Relaxed structures from a DFT study of S at the coincidence interface of Cu(111) with Ta-terminated WC-type TaN(0001)

They can include metastable forms and reference structures, such as a clean host or a free molecule. Learned potentials proposed many of the starting structures, and made any amorphous part.

A periodic cell (Cu84N27STa36), relaxed in r2SCAN with the first 30 atoms held:
148
Lattice="7.5849 4.3791 0 -7.5849 4.3791 0 0 0 25.7241" pbc="T T T"
N 2.486 1.462 21.23
N -0.05 2.927 21.23
N 5.007 2.927 21.23
N -2.579 4.377 21.23
N 2.478 4.377 21.23
N 7.535 4.377 21.23
N -0.042 5.841 21.23
N 5.015 5.841 21.23
N 2.478 7.306 21.23
Ta -0.865 1.463 22.699
Ta -3.431 2.9 22.699
Ta 1.626 2.899 22.699
Ta -5.96 4.403 22.699
Ta -0.904 4.404 22.699
Ta 4.153 4.404 22.699
Ta -3.393 5.842 22.699
Ta 1.664 5.842 22.699
Ta -0.902 7.279 22.699
Cu -1.906 1.466 25.014
Cu 0.795 1.462 24.975
Cu -5.442 3.501 25.014
Cu -0.385 3.5 25.014
Cu 4.672 3.501 25.014
Cu -2.908 3.8 25.014
Cu 2.149 3.8 25.014
Cu -4.434 5.844 25.014
Cu -1.733 5.841 24.975
Cu 0.622 5.845 25.014
Cu 3.324 5.841 24.975
Cu -0.38 8.179 25.014
Cu -1.752 2.876 1.348
Cu 3.306 2.872 1.347
Cu 4.544 5.03 1.349
Cu -0.506 0.724 1.36
Cu -4.239 2.863 1.353
Cu 0.817 2.868 1.359
Cu -5.573 5.032 1.352
Cu -0.511 5.032 1.355
Cu -3.03 5.1 1.358
Cu 2.022 5.1 1.358
Cu -1.711 7.243 1.357
Cu 0.775 7.256 1.352
Cu -3.028 2.092 3.405
Cu -0.501 2.115 3.414
Cu 2.028 2.095 3.414
Cu -6.84 4.296 3.417
Cu -4.3 4.289 3.399
Cu -1.772 4.29 3.414
Cu 0.761 4.294 3.416
Cu 3.278 4.284 3.404
Cu 5.813 4.288 3.402
Cu -3.027 6.48 3.413
Cu -0.499 6.474 3.421
Cu 2.024 6.487 3.406
Cu -1.778 1.329 5.45
Cu -5.589 3.522 5.448
Cu -3.047 3.52 5.45
Cu 4.535 3.506 5.449
Cu 3.268 5.7 5.445
Cu 0.734 1.343 5.476
Cu -0.512 3.531 5.481
Cu 2.006 3.517 5.479
Cu -4.313 5.703 5.459
Cu -1.777 5.705 5.481
Cu 0.749 5.714 5.481
Cu -0.531 7.902 5.478
Cu -4.337 2.746 7.46
Cu -1.786 2.748 7.496
Cu 3.266 2.731 7.519
Cu -5.613 4.945 7.491
Cu -3.057 4.947 7.521
Cu 1.995 4.934 7.54
Cu 4.539 4.914 7.461
Cu -1.82 7.126 7.547
Cu 0.717 7.147 7.536
Cu -0.538 0.556 7.551
Cu 0.723 2.761 7.568
Cu -0.515 4.952 7.561
Cu -3.086 1.916 9.432
Cu -4.378 4.166 9.47
Cu -1.816 4.154 9.544
Cu 3.3 4.17 9.523
Cu 1.962 6.364 9.549
Cu -0.563 1.938 9.627
Cu 2.005 1.988 9.556
Cu -6.824 4.195 9.643
Cu 5.793 4.159 9.626
Cu -0.601 6.401 9.588
Cu 0.715 4.168 9.677
Cu -3.115 6.331 9.703
Cu -3.354 3.171 11.369
Cu 0.89 1.734 11.723
Cu -0.99 3.129 11.732
Cu 2.988 3.096 11.691
Cu -4.566 5.18 11.743
Cu 3.022 5.468 11.659
Cu 5.363 5.482 11.746
Cu 5.267 3.072 11.847
Cu -2.201 5.147 11.802
Cu 1.882 7.518 11.757
Cu -0.061 6.141 11.892
Cu -0.249 8.548 11.865
S 1.026 4.233 12.122
Ta -3.414 2.955 13.939
Ta -0.885 1.466 14.023
Ta -5.953 4.43 14.024
Ta 4.206 4.411 14.01
Ta -3.414 5.9 14.033
Ta 1.648 5.876 14.037
Ta 1.648 2.932 14.075
Ta -0.866 4.427 14.05
Ta -0.889 7.331 14.074
N -0.04 0.027 15.502
N -2.569 1.489 15.47
N 2.492 1.48 15.504
N -0.043 2.943 15.503
N 5.011 2.95 15.503
N -5.096 2.951 15.467
N -2.564 4.41 15.467
N 2.492 4.407 15.497
N -0.036 5.868 15.512
Ta -0.886 1.483 16.918
Ta -3.411 2.941 16.893
Ta 1.645 2.94 16.931
Ta -5.94 4.398 16.917
Ta -0.886 4.399 16.921
Ta 4.171 4.404 16.915
Ta -3.411 5.858 16.918
Ta 1.648 5.862 16.919
Ta -0.884 7.32 16.932
N 2.486 1.473 18.365
N -0.045 2.935 18.366
N 5.011 2.935 18.366
N -2.573 4.391 18.358
N 2.486 4.396 18.364
N 7.543 4.396 18.366
N -0.041 5.853 18.367
N 5.012 5.858 18.357
N 2.489 7.314 18.357
Ta -0.889 1.469 19.809
Ta -3.416 2.928 19.804
Ta 1.641 2.928 19.812
Ta -5.944 4.387 19.809
Ta -0.888 4.387 19.81
Ta 4.169 4.388 19.809
Ta -3.416 5.847 19.809
Ta 1.641 5.848 19.809
Ta -0.888 7.308 19.812

A slab (Cu84N27STa36), relaxed in r2SCAN with the first 30 atoms held:
148
Lattice="7.5849 4.3791 0 -7.5849 4.3791 0 0 0 36.35" pbc="T T F"
N 2.486 1.462 13.709
N -0.051 2.927 13.709
N 5.006 2.927 13.709
N -2.579 4.377 13.709
N 2.478 4.377 13.709
N 7.534 4.377 13.709
N -0.042 5.842 13.709
N 5.014 5.842 13.709
N 2.478 7.306 13.709
Ta -0.865 1.463 15.178
Ta -3.431 2.9 15.178
Ta 1.625 2.899 15.178
Ta -5.961 4.404 15.178
Ta -0.904 4.404 15.178
Ta 4.153 4.404 15.178
Ta -3.393 5.842 15.178
Ta 1.663 5.842 15.178
Ta -0.903 7.279 15.178
Cu -1.906 1.466 17.493
Cu 0.795 1.462 17.453
Cu -5.442 3.501 17.493
Cu -0.385 3.501 17.493
Cu 4.671 3.501 17.493
Cu -2.908 3.8 17.493
Cu 2.148 3.8 17.493
Cu -4.435 5.845 17.493
Cu -1.733 5.841 17.453
Cu 0.622 5.845 17.493
Cu 3.323 5.841 17.453
Cu -0.38 8.179 17.493
S 7.537 4.38 4.728
Ta -0.916 1.506 6.476
Ta -3.416 2.928 6.515
Ta 1.649 2.941 6.508
Ta -5.898 4.382 6.476
Ta -0.898 4.382 6.515
Ta 4.143 4.381 6.507
Ta -3.415 5.835 6.515
Ta 1.649 5.822 6.507
Ta -0.916 7.258 6.476
N 7.537 4.382 7.925
N 2.484 1.466 7.975
N -0.046 2.927 7.975
N 5.003 2.921 7.975
N -2.576 4.382 7.982
N 2.48 4.382 7.969
N -0.046 5.836 7.975
N 5.003 5.843 7.975
N 2.484 7.297 7.975
Ta -0.89 1.461 9.377
Ta -3.419 2.922 9.394
Ta 1.636 2.92 9.388
Ta -5.949 4.382 9.377
Ta -0.891 4.382 9.394
Ta 4.169 4.382 9.388
Ta -3.419 5.841 9.394
Ta 1.636 5.844 9.388
Ta -0.89 7.302 9.377
N 2.479 1.461 10.837
N -0.048 2.92 10.837
N 5.01 2.923 10.837
N -2.576 4.382 10.843
N 2.48 4.381 10.837
N 7.537 4.382 10.829
N -0.047 5.844 10.837
N 5.011 5.84 10.837
N 2.478 7.302 10.837
Ta -0.891 1.462 12.282
Ta -3.419 2.922 12.286
Ta 1.638 2.922 12.285
Ta -5.947 4.381 12.282
Ta -0.89 4.381 12.286
Ta 4.166 4.381 12.284
Ta -3.419 5.841 12.286
Ta 1.637 5.841 12.285
Ta -0.89 7.302 12.282
Cu -0.482 0.77 19.571
Cu -4.22 2.916 19.571
Cu -1.732 2.923 19.564
Cu 0.836 2.916 19.571
Cu 3.325 2.923 19.564
Cu -5.549 5.081 19.572
Cu -3.01 5.15 19.571
Cu -0.492 5.081 19.572
Cu 2.046 5.149 19.571
Cu 4.564 5.081 19.571
Cu -1.692 7.295 19.571
Cu 0.796 7.302 19.564
Cu -2.991 2.186 21.637
Cu -0.464 2.2 21.637
Cu 2.065 2.186 21.637
Cu -6.797 4.38 21.638
Cu -4.261 4.383 21.633
Cu -1.74 4.38 21.638
Cu 0.796 4.383 21.633
Cu 3.316 4.38 21.638
Cu 5.853 4.383 21.633
Cu -2.992 6.579 21.637
Cu -0.463 6.565 21.637
Cu 2.064 6.579 21.637
Cu -1.73 1.462 23.701
Cu 0.797 1.463 23.7
Cu -5.524 3.654 23.702
Cu -2.997 3.652 23.702
Cu -0.467 3.654 23.702
Cu 2.06 3.652 23.702
Cu 4.589 3.654 23.702
Cu -4.258 5.842 23.701
Cu -1.732 5.842 23.7
Cu 0.798 5.841 23.701
Cu 3.325 5.842 23.7
Cu -0.469 8.031 23.702
Cu -0.466 0.734 25.766
Cu -4.259 2.923 25.767
Cu -1.73 2.923 25.766
Cu 0.798 2.923 25.767
Cu 3.327 2.923 25.766
Cu -5.523 5.113 25.767
Cu -2.994 5.113 25.766
Cu -0.466 5.113 25.767
Cu 2.063 5.113 25.766
Cu 4.59 5.113 25.767
Cu -1.73 7.303 25.767
Cu 0.798 7.302 25.766
Cu -2.991 2.195 27.826
Cu -0.462 2.195 27.826
Cu 2.065 2.195 27.826
Cu -6.783 4.385 27.826
Cu -4.255 4.385 27.825
Cu -1.727 4.385 27.826
Cu 0.801 4.385 27.825
Cu 3.33 4.385 27.826
Cu 5.858 4.385 27.825
Cu -2.991 6.574 27.826
Cu -0.463 6.575 27.826
Cu 2.066 6.574 27.826
Cu -1.728 1.465 29.866
Cu 0.801 1.465 29.867
Cu -5.52 3.655 29.866
Cu -2.992 3.655 29.866
Cu -0.463 3.655 29.866
Cu 2.064 3.655 29.866
Cu 4.593 3.655 29.866
Cu -4.256 5.844 29.866
Cu -1.728 5.844 29.867
Cu 0.801 5.844 29.866
Cu 3.329 5.844 29.867
Cu -0.464 8.034 29.866

A slab (Cu84N27STa36), relaxed in r2SCAN with the first 30 atoms held:
148
Lattice="7.5849 4.3791 0 -7.5849 4.3791 0 0 0 36.35" pbc="T T F"
N 2.486 1.462 13.709
N -0.051 2.927 13.709
N 5.006 2.927 13.709
N -2.579 4.377 13.709
N 2.478 4.377 13.709
N 7.534 4.377 13.709
N -0.042 5.842 13.709
N 5.014 5.842 13.709
N 2.478 7.306 13.709
Ta -0.865 1.463 15.178
Ta -3.431 2.9 15.178
Ta 1.625 2.899 15.178
Ta -5.961 4.404 15.178
Ta -0.904 4.404 15.178
Ta 4.153 4.404 15.178
Ta -3.393 5.842 15.178
Ta 1.663 5.842 15.178
Ta -0.903 7.279 15.178
Cu -1.906 1.466 17.493
Cu 0.795 1.462 17.453
Cu -5.442 3.501 17.493
Cu -0.385 3.501 17.493
Cu 4.671 3.501 17.493
Cu -2.908 3.8 17.493
Cu 2.148 3.8 17.493
Cu -4.435 5.845 17.493
Cu -1.733 5.841 17.453
Cu 0.622 5.845 17.493
Cu 3.323 5.841 17.453
Cu -0.38 8.179 17.493
S 2.482 1.46 4.727
Ta -0.913 1.462 6.508
Ta -3.407 2.902 6.508
Ta 1.613 2.965 6.476
Ta -5.972 4.338 6.477
Ta -0.887 4.388 6.515
Ta 4.178 4.401 6.508
Ta -3.369 5.841 6.477
Ta 1.631 5.841 6.515
Ta -0.887 7.294 6.515
N 2.481 1.462 7.926
N -0.053 2.923 7.975
N 5.012 2.926 7.976
N -2.572 4.378 7.976
N 2.482 4.386 7.975
N 7.532 4.38 7.975
N -0.048 5.841 7.982
N 5.009 5.841 7.97
N 2.482 7.296 7.976
Ta -0.888 1.462 9.388
Ta -3.42 2.924 9.388
Ta 1.639 2.921 9.377
Ta -5.946 4.383 9.377
Ta -0.89 4.382 9.394
Ta 4.165 4.379 9.388
Ta -3.42 5.841 9.377
Ta 1.637 5.841 9.394
Ta -0.89 7.301 9.394
N 2.481 1.462 10.83
N -0.046 2.921 10.837
N 5.007 2.921 10.837
N -2.578 4.383 10.837
N 2.481 4.379 10.837
N 7.539 4.383 10.837
N -0.047 5.841 10.843
N 5.009 5.841 10.837
N 2.481 7.303 10.837
Ta -0.891 1.462 12.284
Ta -3.419 2.922 12.284
Ta 1.638 2.922 12.282
Ta -5.946 4.382 12.282
Ta -0.89 4.381 12.286
Ta 4.166 4.381 12.284
Ta -3.42 5.841 12.282
Ta 1.638 5.841 12.286
Ta -0.89 7.302 12.286
Cu -0.482 0.771 19.571
Cu -4.22 2.917 19.571
Cu -1.732 2.923 19.564
Cu 0.837 2.917 19.571
Cu 3.325 2.923 19.564
Cu -5.549 5.081 19.572
Cu -3.01 5.15 19.571
Cu -0.492 5.081 19.572
Cu 2.046 5.15 19.571
Cu 4.565 5.081 19.571
Cu -1.692 7.296 19.571
Cu 0.797 7.302 19.564
Cu -2.991 2.187 21.637
Cu -0.464 2.2 21.637
Cu 2.066 2.187 21.637
Cu -6.796 4.381 21.638
Cu -4.26 4.384 21.633
Cu -1.74 4.381 21.638
Cu 0.796 4.383 21.633
Cu 3.317 4.381 21.638
Cu 5.853 4.383 21.633
Cu -2.992 6.579 21.637
Cu -0.463 6.566 21.637
Cu 2.065 6.579 21.637
Cu -1.729 1.463 23.701
Cu 0.797 1.463 23.7
Cu -5.523 3.655 23.702
Cu -2.996 3.652 23.702
Cu -0.467 3.655 23.702
Cu 2.06 3.652 23.702
Cu 4.59 3.655 23.702
Cu -4.258 5.842 23.701
Cu -1.731 5.842 23.7
Cu 0.799 5.842 23.701
Cu 3.326 5.842 23.7
Cu -0.468 8.031 23.702
Cu -0.465 0.735 25.766
Cu -4.258 2.924 25.767
Cu -1.729 2.924 25.766
Cu 0.799 2.924 25.767
Cu 3.327 2.924 25.766
Cu -5.522 5.114 25.767
Cu -2.993 5.114 25.766
Cu -0.465 5.114 25.767
Cu 2.063 5.114 25.766
Cu 4.591 5.114 25.767
Cu -1.729 7.303 25.767
Cu 0.799 7.303 25.766
Cu -2.99 2.196 27.826
Cu -0.461 2.196 27.826
Cu 2.067 2.196 27.826
Cu -6.782 4.386 27.826
Cu -4.254 4.386 27.825
Cu -1.726 4.386 27.826
Cu 0.802 4.386 27.825
Cu 3.331 4.386 27.826
Cu 5.859 4.386 27.825
Cu -2.99 6.575 27.826
Cu -0.462 6.576 27.826
Cu 2.067 6.575 27.826
Cu -1.726 1.466 29.867
Cu 0.802 1.466 29.868
Cu -5.519 3.656 29.867
Cu -2.991 3.656 29.867
Cu -0.462 3.656 29.867
Cu 2.066 3.656 29.867
Cu 4.594 3.656 29.867
Cu -4.255 5.845 29.867
Cu -1.726 5.845 29.868
Cu 0.802 5.845 29.867
Cu 3.33 5.845 29.868
Cu -0.463 8.035 29.867

A slab (Cu84N27STa36), relaxed in r2SCAN with the first 30 atoms held:
148
Lattice="7.5849 4.3791 0 -7.5849 4.3791 0 0 0 36.35" pbc="T T F"
N 2.486 1.462 13.709
N -0.051 2.927 13.709
N 5.006 2.927 13.709
N -2.579 4.377 13.709
N 2.478 4.377 13.709
N 7.534 4.377 13.709
N -0.042 5.842 13.709
N 5.014 5.842 13.709
N 2.478 7.306 13.709
Ta -0.865 1.463 15.178
Ta -3.431 2.9 15.178
Ta 1.625 2.899 15.178
Ta -5.961 4.404 15.178
Ta -0.904 4.404 15.178
Ta 4.153 4.404 15.178
Ta -3.393 5.842 15.178
Ta 1.663 5.842 15.178
Ta -0.903 7.279 15.178
Cu -1.906 1.466 17.493
Cu 0.795 1.462 17.453
Cu -5.442 3.501 17.493
Cu -0.385 3.501 17.493
Cu 4.671 3.501 17.493
Cu -2.908 3.8 17.493
Cu 2.148 3.8 17.493
Cu -4.435 5.845 17.493
Cu -1.733 5.841 17.453
Cu 0.622 5.845 17.493
Cu 3.323 5.841 17.453
Cu -0.38 8.179 17.493
Ta -0.891 1.462 6.5
Ta -3.419 2.922 6.5
Ta 1.638 2.922 6.5
Ta -5.947 4.382 6.5
Ta -0.891 4.382 6.5
Ta 4.166 4.382 6.5
Ta -3.419 5.841 6.5
Ta 1.638 5.841 6.5
Ta -0.89 7.301 6.5
N 2.48 1.462 7.971
N -0.048 2.922 7.971
N 5.009 2.922 7.971
N -2.576 4.382 7.971
N 2.48 4.382 7.971
N 7.537 4.382 7.971
N -0.048 5.841 7.971
N 5.009 5.842 7.971
N 2.48 7.301 7.971
Ta -0.891 1.462 9.386
Ta -3.419 2.922 9.386
Ta 1.638 2.922 9.386
Ta -5.947 4.382 9.386
Ta -0.891 4.382 9.386
Ta 4.166 4.381 9.386
Ta -3.419 5.841 9.386
Ta 1.638 5.841 9.386
Ta -0.89 7.301 9.386
N 2.481 1.462 10.837
N -0.048 2.922 10.837
N 5.009 2.922 10.837
N -2.576 4.381 10.837
N 2.48 4.381 10.837
N 7.537 4.381 10.837
N -0.047 5.841 10.837
N 5.009 5.841 10.837
N 2.481 7.301 10.837
Ta -0.891 1.462 12.284
Ta -3.419 2.922 12.284
Ta 1.638 2.922 12.284
Ta -5.947 4.381 12.284
Ta -0.89 4.381 12.284
Ta 4.166 4.381 12.284
Ta -3.419 5.841 12.284
Ta 1.638 5.841 12.284
Ta -0.89 7.301 12.284
Cu -0.482 0.77 19.573
Cu -4.22 2.917 19.569
Cu -1.732 2.922 19.564
Cu 0.836 2.916 19.572
Cu 3.325 2.923 19.563
Cu -5.549 5.081 19.572
Cu -3.01 5.15 19.571
Cu -0.492 5.08 19.569
Cu 2.046 5.15 19.572
Cu 4.564 5.082 19.572
Cu -1.692 7.295 19.572
Cu 0.796 7.302 19.564
Cu -2.992 2.188 21.64
Cu -0.464 2.201 21.637
Cu 2.066 2.187 21.638
Cu -6.796 4.38 21.638
Cu -4.26 4.383 21.632
Cu -1.739 4.381 21.637
Cu 0.795 4.384 21.632
Cu 3.316 4.381 21.637
Cu 5.852 4.383 21.633
Cu -2.993 6.58 21.636
Cu -0.463 6.565 21.64
Cu 2.065 6.58 21.637
Cu -1.729 1.464 23.699
Cu 0.798 1.465 23.697
Cu -5.521 3.655 23.704
Cu -2.996 3.656 23.703
Cu -0.466 3.657 23.703
Cu 2.06 3.655 23.702
Cu 4.588 3.654 23.703
Cu -4.256 5.842 23.701
Cu -1.733 5.843 23.702
Cu 0.802 5.842 23.703
Cu 3.325 5.841 23.702
Cu -0.467 8.032 23.7
Cu -0.464 0.736 25.762
Cu -4.253 2.922 25.771
Cu -1.728 2.923 25.762
Cu 0.797 2.924 25.764
Cu 3.323 2.922 25.771
Cu -5.524 5.114 25.763
Cu -2.993 5.115 25.777
Cu -0.466 5.121 25.771
Cu 2.063 5.115 25.777
Cu 4.593 5.115 25.763
Cu -1.728 7.306 25.763
Cu 0.798 7.306 25.762
Cu -2.978 2.191 27.841
Cu -0.462 2.186 27.837
Cu 2.052 2.19 27.84
Cu -6.793 4.392 27.836
Cu -4.268 4.392 27.818
Cu -1.724 4.374 27.819
Cu 0.799 4.373 27.819
Cu 3.343 4.391 27.818
Cu 5.868 4.393 27.835
Cu -2.98 6.585 27.819
Cu -0.462 6.591 27.841
Cu 2.057 6.584 27.819
Cu -1.8 1.511 29.934
Cu 0.874 1.51 29.934
Cu -5.506 3.649 29.861
Cu 4.582 3.65 29.859
Cu -3.011 3.677 29.853
Cu -0.463 3.672 29.861
Cu 2.086 3.677 29.852
Cu -1.733 5.82 29.854
Cu 0.808 5.82 29.854
Cu -4.228 5.854 29.853
Cu 3.303 5.854 29.854
Cu -0.462 7.952 29.933
S -0.463 0.738 31.511

A slab (Cu83N27STa36), relaxed in r2SCAN with the first 30 atoms held:
147
Lattice="7.5849 4.3791 0 -7.5849 4.3791 0 0 0 36.35" pbc="T T F"
N 2.486 1.462 13.709
N -0.051 2.927 13.709
N 5.006 2.927 13.709
N -2.579 4.377 13.709
N 2.478 4.377 13.709
N 7.534 4.377 13.709
N -0.042 5.842 13.709
N 5.014 5.842 13.709
N 2.478 7.306 13.709
Ta -0.865 1.463 15.178
Ta -3.431 2.9 15.178
Ta 1.625 2.899 15.178
Ta -5.961 4.404 15.178
Ta -0.904 4.404 15.178
Ta 4.153 4.404 15.178
Ta -3.393 5.842 15.178
Ta 1.663 5.842 15.178
Ta -0.903 7.279 15.178
Cu -1.906 1.466 17.493
Cu 0.795 1.462 17.453
Cu -5.442 3.501 17.493
Cu -0.385 3.501 17.493
Cu 4.671 3.501 17.493
Cu -2.908 3.8 17.493
Cu 2.148 3.8 17.493
Cu -4.435 5.845 17.493
Cu -1.733 5.841 17.453
Cu 0.622 5.845 17.493
Cu 3.323 5.841 17.453
Cu -0.38 8.179 17.493
S 2.48 4.38 4.727
Ta -0.887 1.456 6.515
Ta -3.408 2.941 6.508
Ta 1.612 2.878 6.476
Ta -5.954 4.382 6.515
Ta -0.913 4.381 6.508
Ta 4.215 4.381 6.476
Ta -3.408 5.822 6.507
Ta 1.612 5.885 6.476
Ta -0.888 7.307 6.515
N 2.48 4.382 7.925
N 2.482 1.457 7.975
N -0.053 2.921 7.976
N 5.012 2.918 7.975
N -2.576 4.382 7.969
N 7.537 4.382 7.983
N -0.053 5.843 7.975
N 5.012 5.845 7.975
N 2.482 7.306 7.975
Ta -0.891 1.462 9.394
Ta -3.42 2.919 9.388
Ta 1.638 2.923 9.377
Ta -5.948 4.381 9.394
Ta -0.888 4.381 9.388
Ta 4.164 4.381 9.377
Ta -3.42 5.844 9.388
Ta 1.638 5.84 9.377
Ta -0.89 7.301 9.394
N 2.481 1.464 10.837
N -0.046 2.923 10.837
N 5.007 2.923 10.837
N -2.576 4.381 10.837
N 2.48 4.381 10.829
N 7.537 4.381 10.843
N -0.046 5.84 10.837
N 5.007 5.84 10.837
N 2.48 7.299 10.837
Ta -0.891 1.462 12.286
Ta -3.419 2.922 12.284
Ta 1.638 2.923 12.282
Ta -5.947 4.381 12.286
Ta -0.89 4.381 12.284
Ta 4.166 4.381 12.282
Ta -3.419 5.841 12.285
Ta 1.638 5.841 12.282
Ta -0.89 7.301 12.286
Cu -0.484 0.77 19.571
Cu -4.222 2.916 19.571
Cu -1.734 2.922 19.563
Cu 0.835 2.916 19.572
Cu 3.323 2.922 19.564
Cu -5.55 5.081 19.572
Cu -3.011 5.149 19.57
Cu -0.493 5.081 19.572
Cu 2.044 5.149 19.572
Cu 4.562 5.081 19.573
Cu -1.694 7.295 19.571
Cu 0.795 7.302 19.563
Cu -2.995 2.186 21.637
Cu -0.467 2.2 21.637
Cu 2.063 2.187 21.64
Cu -6.8 4.382 21.637
Cu -4.262 4.385 21.633
Cu -1.742 4.379 21.637
Cu 0.795 4.383 21.636
Cu 3.313 4.38 21.64
Cu 5.85 4.382 21.632
Cu -2.994 6.579 21.638
Cu -0.464 6.565 21.637
Cu 2.062 6.58 21.638
Cu -1.736 1.461 23.698
Cu 0.793 1.464 23.702
Cu -5.527 3.658 23.699
Cu -2.999 3.651 23.7
Cu -0.469 3.652 23.704
Cu 2.057 3.651 23.71
Cu 4.585 3.652 23.704
Cu -4.26 5.843 23.704
Cu -1.732 5.84 23.697
Cu 0.797 5.842 23.704
Cu 3.32 5.841 23.702
Cu -0.472 8.031 23.7
Cu -0.472 0.736 25.762
Cu -4.264 2.927 25.762
Cu -1.733 2.92 25.762
Cu 0.798 2.926 25.778
Cu 3.322 2.925 25.777
Cu -5.525 5.122 25.766
Cu -2.993 5.115 25.762
Cu -0.461 5.11 25.766
Cu 2.06 5.111 25.777
Cu 4.582 5.11 25.767
Cu -1.731 7.299 25.762
Cu 0.799 7.305 25.762
Cu -2.996 2.192 27.813
Cu -0.458 2.2 27.823
Cu -6.786 4.387 27.812
Cu -4.262 4.387 27.812
Cu -1.728 4.385 27.812
Cu 5.851 4.386 27.812
Cu -3.004 6.579 27.823
Cu -0.467 6.571 27.812
Cu 2.061 6.564 27.823
Cu 2.061 2.219 27.863
Cu 0.818 4.373 27.862
Cu 3.306 4.373 27.861
Cu 0.782 1.444 29.834
Cu -0.494 3.653 29.833
Cu 4.613 3.652 29.833
Cu -4.247 5.824 29.835
Cu 0.784 5.867 29.834
Cu 3.335 5.866 29.834
Cu -1.736 1.463 29.861
Cu -5.525 3.658 29.861
Cu -2.998 3.654 29.867
Cu -1.73 5.842 29.862
Cu -0.469 8.034 29.867

A slab (Cu84N27STa36), relaxed in r2SCAN with the first 30 atoms held:
148
Lattice="7.5849 4.3791 0 -7.5849 4.3791 0 0 0 36.35" pbc="T T F"
N 2.486 1.462 13.709
N -0.051 2.927 13.709
N 5.006 2.927 13.709
N -2.579 4.377 13.709
N 2.478 4.377 13.709
N 7.534 4.377 13.709
N -0.042 5.842 13.709
N 5.014 5.842 13.709
N 2.478 7.306 13.709
Ta -0.865 1.463 15.178
Ta -3.431 2.9 15.178
Ta 1.625 2.899 15.178
Ta -5.961 4.404 15.178
Ta -0.904 4.404 15.178
Ta 4.153 4.404 15.178
Ta -3.393 5.842 15.178
Ta 1.663 5.842 15.178
Ta -0.903 7.279 15.178
Cu -1.906 1.466 17.493
Cu 0.795 1.462 17.453
Cu -5.442 3.501 17.493
Cu -0.385 3.501 17.493
Cu 4.671 3.501 17.493
Cu -2.908 3.8 17.493
Cu 2.148 3.8 17.493
Cu -4.435 5.845 17.493
Cu -1.733 5.841 17.453
Cu 0.622 5.845 17.493
Cu 3.323 5.841 17.453
Cu -0.38 8.179 17.493
Ta -0.891 1.462 6.5
Ta -3.419 2.922 6.5
Ta 1.638 2.922 6.5
Ta -5.947 4.381 6.5
Ta -0.891 4.381 6.5
Ta 4.166 4.381 6.5
Ta -3.419 5.841 6.5
Ta 1.638 5.841 6.5
Ta -0.891 7.301 6.5
N 2.48 1.462 7.971
N -0.048 2.922 7.971
N 5.009 2.922 7.971
N -2.576 4.382 7.971
N 2.48 4.382 7.971
N 7.537 4.382 7.971
N -0.048 5.841 7.971
N 5.009 5.841 7.971
N 2.48 7.301 7.971
Ta -0.891 1.462 9.386
Ta -3.419 2.922 9.386
Ta 1.638 2.922 9.386
Ta -5.947 4.381 9.386
Ta -0.891 4.381 9.386
Ta 4.166 4.381 9.386
Ta -3.419 5.841 9.386
Ta 1.638 5.841 9.386
Ta -0.891 7.301 9.386
N 2.481 1.462 10.837
N -0.048 2.922 10.837
N 5.009 2.922 10.837
N -2.576 4.381 10.837
N 2.48 4.381 10.837
N 7.537 4.381 10.837
N -0.048 5.841 10.837
N 5.009 5.841 10.837
N 2.48 7.301 10.837
Ta -0.891 1.462 12.284
Ta -3.419 2.922 12.284
Ta 1.638 2.922 12.284
Ta -5.947 4.381 12.284
Ta -0.89 4.381 12.284
Ta 4.166 4.381 12.284
Ta -3.419 5.841 12.284
Ta 1.638 5.841 12.284
Ta -0.89 7.301 12.284
Cu -0.48 0.773 19.571
Cu -4.219 2.919 19.572
Cu -1.73 2.924 19.565
Cu 0.836 2.916 19.572
Cu 3.325 2.924 19.565
Cu -5.547 5.082 19.573
Cu -0.492 5.084 19.574
Cu 4.563 5.082 19.571
Cu -3.01 5.15 19.573
Cu 2.048 5.151 19.572
Cu -1.691 7.296 19.572
Cu 0.797 7.303 19.566
Cu -2.99 2.189 21.639
Cu -0.462 2.201 21.643
Cu 2.067 2.188 21.639
Cu -6.795 4.383 21.639
Cu -4.259 4.385 21.64
Cu -1.739 4.382 21.64
Cu 0.798 4.385 21.631
Cu 3.318 4.383 21.644
Cu 5.854 4.386 21.63
Cu -2.991 6.581 21.638
Cu -0.462 6.567 21.641
Cu 2.066 6.582 21.638
Cu -1.727 1.463 23.702
Cu 0.801 1.465 23.706
Cu -5.521 3.657 23.709
Cu -2.993 3.654 23.71
Cu -0.464 3.659 23.703
Cu 2.061 3.655 23.703
Cu 4.594 3.657 23.703
Cu -4.255 5.846 23.709
Cu -1.729 5.845 23.705
Cu 0.802 5.843 23.701
Cu 3.328 5.846 23.705
Cu -0.467 8.035 23.702
Cu -0.461 0.736 25.769
Cu -4.255 2.929 25.777
Cu -1.721 2.924 25.768
Cu 0.804 2.925 25.769
Cu 3.33 2.932 25.768
Cu -5.517 5.116 25.777
Cu -2.992 5.115 25.778
Cu -0.464 5.115 25.77
Cu 2.066 5.118 25.768
Cu 4.594 5.12 25.769
Cu -1.729 7.306 25.77
Cu 0.797 7.303 25.767
Cu -2.981 2.212 27.84
Cu -0.444 2.19 27.826
Cu 2.084 2.197 27.84
Cu -6.77 4.377 27.839
Cu -1.732 4.377 27.839
Cu 0.806 4.389 27.808
Cu 3.334 4.404 27.826
Cu 5.862 4.389 27.808
Cu -3.001 6.575 27.84
Cu -0.473 6.57 27.825
Cu 2.065 6.591 27.839
Cu -4.251 4.389 27.859
Cu -1.701 1.453 29.853
Cu 0.796 1.475 29.871
Cu -5.574 3.624 29.946
Cu -2.926 3.625 29.948
Cu -0.433 3.648 29.852
Cu 2.067 3.685 29.852
Cu 4.602 3.686 29.852
Cu 0.784 5.832 29.851
Cu 3.335 5.836 29.871
Cu -4.25 5.918 29.949
Cu -1.711 5.854 29.87
Cu -0.484 8.028 29.851
S -4.253 4.388 31.544
